Relaxed surfaces of AlZnGaSiN4 (I-4)

Miller indices refer to the conventional cell with roughly a = 4.4 Å, c = 8.6 Å. A slab's termination, or an adsorbate's site, needn't be the most stable one. Unless it was free, the lattice is the bulk crystal's, which may come from another functional.

A (110) slab (4 Al, 4 Ga, 16 N, 4 Si and 4 Zn atoms), relaxed in r2SCAN with the first 16 atoms held:
32
Lattice="5.3105 0 0 -1.6003 5.0636 0 0 0 25.1368" pbc="T T F"
Zn 2.655 0 10.148
Si -0.8 2.532 10.148
N 0.876 3.036 10.109
N 4.535 0.782 10.187
N 3.683 3.186 11.545
Al 0 0 11.717
Ga 1.855 2.532 11.717
N 1.782 0.591 11.889
N 4.331 0.504 13.247
Si 2.655 0 13.287
Zn -0.8 2.532 13.287
N 1.079 3.314 13.326
N 1.828 0.655 14.684
Ga 0 0 14.856
Al 1.855 2.532 14.856
N 3.637 3.123 15.028
N 4.314 0.558 6.983
Zn -0.648 2.424 7.125
N 1.034 3.32 7.063
Si 1.239 4.939 7.279
N 1.786 0.683 8.359
Al 1.861 2.543 8.534
Ga 3.71 5.048 8.54
N 3.629 3.13 8.754
N 0.871 3.057 16.398
N 4.516 0.785 16.484
Si -0.802 2.539 16.455
Zn 1.052 5.062 16.507
Ga 1.994 2.358 17.829
N 3.668 3.191 17.829
Al -1.421 4.988 17.822
N 1.76 0.612 18.247

A (110) slab (8 Al, 8 Ga, 32 N, 8 Si and 8 Zn atoms), relaxed in r2SCAN:
64
Lattice="6.2773 0 0 0 8.5673 0 0 0 26.4947" pbc="T T F"
N 4.712 0.972 6.637
Ga 3.105 0.137 7.059
Al 0.008 0.176 7.115
N 1.518 7.724 7.054
N 2.967 5.587 8.442
Si 4.712 1.896 8.476
N 0.173 5.581 8.529
Si 1.564 6.549 8.461
Zn 4.708 6.254 8.566
N 3.204 1.115 8.735
N 6.235 1.126 8.688
Zn 1.583 2.106 8.903
N 4.745 3.265 9.612
Ga 3.143 4.416 9.943
Al 6.274 4.407 9.948
N 1.616 7.549 9.966
Al 3.122 0.008 10.232
N 1.533 3.36 10.336
N 4.678 7.565 10.331
Ga 0.038 8.556 10.261
Zn 4.703 2.25 11.598
N 6.086 5.4 11.595
Zn 1.571 6.429 11.641
N 2.967 1.202 11.68
Si 1.571 2.261 11.735
N 3.328 5.407 11.674
Si 4.709 6.473 11.692
N 0.164 1.214 11.764
N 1.609 3.284 13.131
N 4.751 7.536 13.104
Al 3.148 4.365 13.217
Ga 6.267 4.36 13.217
Ga 3.149 0.076 13.278
Al 6.268 0.081 13.278
N 4.665 3.252 13.39
N 1.53 7.568 13.363
N 2.975 5.497 14.73
N 6.088 1.123 14.821
Si 4.707 2.19 14.803
N 0.172 5.485 14.815
Si 1.568 6.544 14.76
N 3.33 1.117 14.9
Zn 1.568 2.145 14.854
Zn 4.713 6.534 14.896
N 4.738 3.282 16.164
Ga 3.1 4.272 16.234
N 1.606 7.644 16.159
Al 0.017 4.292 16.263
Al 3.142 0.123 16.546
N 1.522 3.265 16.529
Ga 6.273 0.132 16.552
N 4.671 7.549 16.883
Zn 1.556 6.39 17.591
N 3.181 5.41 17.806
N 6.212 5.399 17.76
Zn 4.708 1.97 17.929
N 2.965 1.298 17.966
Si 1.575 2.266 18.034
Si 4.704 6.18 18.019
N 0.171 1.303 18.053
N 1.621 3.44 19.44
Ga 0.034 4.421 19.436
Al 3.131 4.46 19.38
N 4.704 5.255 19.858

A (102) slab (7 Al, 7 Ga, 28 N, 7 Si and 7 Zn atoms), relaxed in r2SCAN with the first 24 atoms held:
56
Lattice="4.4387 0 0 0 12.3373 0 0 0 23.3947" pbc="T T F"
N 1.204 4.503 10.052
N 0.96 7.571 10.115
N 1.259 1.267 10.246
Zn 0 2.865 10.168
Al 0 5.949 10.168
Si 0 9.034 10.168
Ga 0 12.118 10.168
N 1.016 10.456 10.26
N 3.423 9.075 11.594
Si 2.219 1.268 11.71
Ga 2.219 4.352 11.71
Zn 2.219 7.437 11.71
Al 2.219 10.521 11.71
N 3.18 12.143 11.656
N 3.235 2.691 11.801
N 3.479 5.839 11.787
N 1.204 1.309 13.135
N 0.96 4.377 13.198
Al 0 2.755 13.251
Si 0 5.84 13.251
N 1.016 7.263 13.342
Ga 0 8.924 13.251
N 1.259 10.41 13.328
Zn 0 12.008 13.251
N 1.199 7.7 6.946
N 0.866 10.763 6.968
N 1.002 1.304 7.184
N 1.232 4.444 7.166
Zn 0.222 6.09 7.179
Al 0.195 9.118 7.245
Ga 0.176 2.979 7.33
Si 0.194 12.195 7.359
Ga 2.212 7.528 8.544
N 3.372 12.268 8.51
Al 2.226 1.396 8.608
N 3.165 2.993 8.557
Si 2.208 4.487 8.576
Zn 2.218 10.6 8.556
N 3.245 5.879 8.683
N 3.457 9.049 8.697
N 3.405 5.863 14.686
Ga 2.231 1.134 14.807
N 3.189 8.954 14.77
Si 2.2 10.386 14.847
N 3.423 2.649 14.866
Zn 2.217 4.281 14.856
Al 2.218 7.338 14.862
N 3.219 11.843 14.9
Si 0.197 2.673 16.071
Al 0.171 11.901 16.099
Ga 0.217 5.772 16.186
Zn 0.208 8.807 16.218
N 1.192 10.472 16.217
N 0.932 1.195 16.283
N 1.247 7.231 16.426
N 0.918 4.08 16.491

A (101) slab (6 Al, 6 Ga, 24 N, 6 Si and 6 Zn atoms), relaxed in r2SCAN with the first 18 atoms held:
48
Lattice="5.3105 0 0 -1.6003 8.065 0 0 0 25.7636" pbc="T T F"
Zn 0.8 2.075 10.911
Zn 2.655 6.107 10.911
N 4.231 1.553 11.495
N 0.776 5.586 11.495
Ga 3.455 3.296 11.896
Ga 0 7.329 11.896
N 1.627 3.019 12.514
N 3.482 7.052 12.514
Si 4.256 0.485 12.882
Si 0.8 4.518 12.882
N 2.58 0.199 13.299
N 4.435 4.232 13.299
Al 1.6 1.707 13.867
Al 3.455 5.739 13.867
N -0.182 1.201 14.219
N 1.673 5.234 14.219
Zn 4.256 2.928 14.852
Zn 0.8 6.961 14.852
Zn 2.454 1.411 7.266
N 0.755 0.74 7.494
N 2.693 4.664 7.511
Ga 1.893 6.177 8.099
Ga 0.037 2.323 8.202
N 3.523 2.181 8.597
N 0.086 6.242 8.576
Si 2.688 3.75 8.893
Si -0.771 7.673 8.866
N 2.845 7.424 9.285
N 0.995 3.403 9.387
Al -0.023 4.932 9.883
Al 3.447 0.802 9.957
N 1.656 0.365 10.27
N 3.539 4.377 10.3
N 2.381 2.395 15.433
N -1.069 6.448 15.438
Ga 5.036 0.103 15.813
Ga 1.634 4.123 15.868
N -0.213 3.912 16.481
N 1.617 7.904 16.463
Si 2.466 1.412 16.91
Si 4.212 5.383 16.877
N 0.722 1.152 17.243
N 2.575 5.101 17.221
Al 1.44 6.42 17.549
Al -0.473 2.517 17.651
N 3.279 1.988 18.231
N -0.217 6.096 18.207
Zn -0.825 7.807 18.463

A (112) slab (10 Al, 10 Ga, 40 N, 10 Si and 10 Zn atoms), relaxed in r2SCAN with the first 32 atoms held:
80
Lattice="8.2223 0 0 1.3626 8.1086 0 0 0 26.599" pbc="T T F"
Si 1.715 0.403 11.252
Ga 7.024 1.416 11.252
Zn 4.111 2.43 11.252
Al 1.198 3.443 11.252
Si 6.507 4.457 11.252
Ga 3.594 5.471 11.252
Zn 8.904 6.484 11.252
Al 5.991 7.498 11.252
N 3.346 0.638 11.843
N 0.662 1.707 11.756
N 8.138 4.693 11.843
N 5.455 5.762 11.756
N 5.975 2.923 11.906
N 2.545 6.978 11.906
N 2.867 3.839 12.034
N 7.66 7.894 12.034
Ga 3.43 0.805 13.783
Zn 0.517 1.819 13.783
Al 5.826 2.833 13.783
Si 2.913 3.846 13.783
Ga 8.222 4.86 13.783
Zn 5.309 5.873 13.783
Al 2.396 6.887 13.783
Si 7.705 7.9 13.783
N 5.29 1.097 14.287
N 1.861 5.151 14.287
N 7.973 0.027 14.375
N 2.381 2.312 14.438
N 4.544 4.082 14.375
N 7.173 6.367 14.438
N 7.495 3.229 14.565
N 4.065 7.283 14.565
N 2.978 3.814 7.492
Ga 7.047 5.886 8.137
Ga 2.457 2.238 8.567
Al 4.599 4.058 8.603
Si 2.063 4.855 8.585
N 9.138 6.209 8.677
Zn 7.661 3.093 8.948
Zn 4.342 7.1 8.909
Al 1.412 7.924 8.875
Si 5.356 0.952 9.045
N 7.032 1.181 9.131
N 4.342 2.246 9.171
N 6.199 7.521 9.348
N 1.711 0.455 9.37
N 1.261 3.515 9.421
N 6.341 4.397 9.449
N 3.541 5.408 9.371
Zn 5.152 1.25 16.346
Zn 1.664 5.258 16.344
Si 4.089 7.322 16.348
Ga 8.084 0.219 16.389
Al 2.208 2.217 16.375
Si 7.564 3.222 16.35
Ga 4.626 4.239 16.365
Al 7.038 6.281 16.36
N 1.699 0.494 16.76
N 6.492 4.537 16.816
N 0.952 3.486 16.898
N 5.735 7.514 16.909
N 7 1.705 16.964
N 3.589 5.764 16.968
N 3.884 2.631 17.065
N 8.695 6.702 17.066
Al 3.05 5.626 18.742
Ga 5.938 8.057 18.761
Si 3.894 2.685 18.876
Zn 6.539 4.415 18.925
Si 8.701 6.754 18.877
Al 6.837 1.631 18.952
Ga 1.035 3.678 19.049
N 5.53 2.903 19.292
N 2.881 3.97 19.334
N 7.661 8.025 19.325
N 3.347 1.133 19.412
N 8.157 5.21 19.355
N 2.104 6.984 19.38
Zn 1.498 0.629 19.506
N 8.49 2.078 19.552
